Relaxed structures from a DFT study of the recoil ejection of Cl from the surface of α-quartz SiO2(0001) with 9.7 geminal silanols per nm², then modified (OH replaced by Cl: 0.7 per nm²)

They can include metastable forms, forms that only their symmetry keeps from distorting, and reference structures, such as a clean host or a free molecule. Many lattices were held, and may come from another functional. Learned potentials proposed many of the starting structures, and made any amorphous part.

A slab (1 Cl, 27 H, 83 O and 35 Si atoms), relaxed in r2SCAN with the first 56 atoms held:
146
Lattice="12.8783 0 0 -6.4392 11.153 0 0 0 23.9" pbc="T T F"
O 4.898 0.035 2
H 0.004 0.703 2.009
O 0.299 1.628 2
H 8.283 2.296 2.009
O 8.578 3.221 2
H 3.683 3.89 2.009
O 3.978 4.815 2
H -0.916 5.483 2.009
O -0.621 6.408 2
H 7.363 7.076 2.009
O 7.658 8.001 2
H 2.764 8.669 2.009
O 3.058 9.595 2
H -1.836 10.263 2.009
H 6.634 0.006 2.192
H 2.035 1.599 2.192
H 10.314 3.192 2.192
H 5.714 4.786 2.192
H 1.115 6.379 2.192
H -3.484 7.972 2.192
H 4.794 9.565 2.192
O 7.541 0.274 2.441
O 2.942 1.867 2.441
O -1.658 3.46 2.441
O 6.621 5.053 2.441
O 2.022 6.647 2.441
O -2.578 8.24 2.441
O 5.701 9.833 2.441
Si 4.106 0.968 3.098
Si -0.493 2.562 3.098
Si 7.786 4.155 3.098
Si 3.187 5.748 3.098
Si -1.413 7.341 3.098
Si 6.866 8.935 3.098
Si 2.267 10.528 3.098
O 9.677 0.513 3.697
O 5.077 2.107 3.697
O 0.478 3.7 3.697
O 8.757 5.293 3.697
O 4.157 6.887 3.697
O -0.442 8.48 3.697
O -5.042 10.073 3.697
O -0.869 1.538 4.291
O 7.41 3.131 4.291
O 2.81 4.724 4.291
O -1.789 6.317 4.291
O 6.49 7.911 4.291
O 1.891 9.504 4.291
O -2.709 11.097 4.291
Si 10.744 0.739 4.89
Si 6.144 2.333 4.89
Si 1.545 3.926 4.89
Si -3.054 5.519 4.89
Si 5.225 7.113 4.89
Si 0.625 8.706 4.89
Si -3.974 10.299 4.89
O 6.614 0.93 5.528
O 2.007 2.512 5.506
O 10.296 4.104 5.491
O 5.685 5.703 5.515
O 1.109 7.301 5.511
O -3.515 8.881 5.5
O 4.769 10.482 5.518
O 10.072 1.582 6.093
O 5.461 3.186 6.089
O 0.886 4.778 6.098
O 9.135 6.354 6.089
O 4.549 7.956 6.094
O -0.055 9.551 6.086
O -4.648 11.138 6.095
Si 1.756 1.471 6.718
Si 10.043 3.07 6.705
Si 5.442 4.666 6.732
Si 0.857 6.264 6.725
Si -3.78 7.841 6.708
Si 4.504 9.438 6.724
Si -0.087 11.029 6.729
O 4.903 0.075 7.412
O 0.311 1.666 7.412
O 8.606 3.269 7.406
O -0.588 6.477 7.413
O 7.656 8.05 7.405
O 3.062 9.633 7.421
O 4.029 4.894 7.481
O 2.905 1.694 7.832
O -1.678 3.308 7.807
O 6.612 4.885 7.827
O 2.005 6.487 7.845
O -2.638 8.052 7.827
O 7.492 0.076 7.859
O 5.644 9.648 7.855
Si 4.184 1.001 8.525
Si -0.405 2.617 8.506
Si 7.888 4.194 8.521
Si -1.332 7.405 8.51
Si 6.942 8.973 8.523
Si 3.267 5.808 8.58
Si 2.33 10.53 8.553
O 0.671 3.685 9.043
O -0.326 8.546 9.027
O 9.826 0.471 9.094
O 5.253 2.081 9.062
O 8.951 5.274 9.064
O -4.888 10.064 9.067
O 4.309 6.903 9.171
O 3.712 0.174 9.829
O -0.904 1.803 9.809
O 7.425 3.335 9.809
O -1.771 6.557 9.816
O 6.505 8.122 9.834
O 1.876 9.674 9.844
O 2.781 4.968 9.867
Si 10.742 0.915 10.347
Si 6.188 2.439 10.334
Si -3.003 5.658 10.34
Si 0.585 8.831 10.347
Si 1.551 4.043 10.362
Si 5.366 7.123 10.372
Si -3.969 10.435 10.352
O 6.174 5.84 10.921
O 6.931 1.212 11.075
O 2.32 2.806 11.07
O -2.266 4.415 11.073
O 1.154 7.538 11.084
O -3.237 9.199 11.091
O 5.101 10.872 11.108
H 6.546 0.319 11.249
H 5.751 4.99 11.197
H 0.773 6.652 11.236
H 8.852 1.627 11.34
O 9.813 1.816 11.347
H 1.93 1.929 11.273
O 5.283 3.362 11.346
H 10.202 3.544 11.267
H -0.375 4.68 11.346
O 8.956 6.563 11.348
H -3.614 8.31 11.269
O -0.29 9.823 11.324
H 0.595 0.03 11.361
O 1.557 0.203 11.352
H 4.319 3.198 11.352
O 0.582 4.886 11.369
H 8.006 6.33 11.358
H -1.245 9.628 11.382
H 4.671 10.08 11.466
Cl 4.386 7.95 11.97
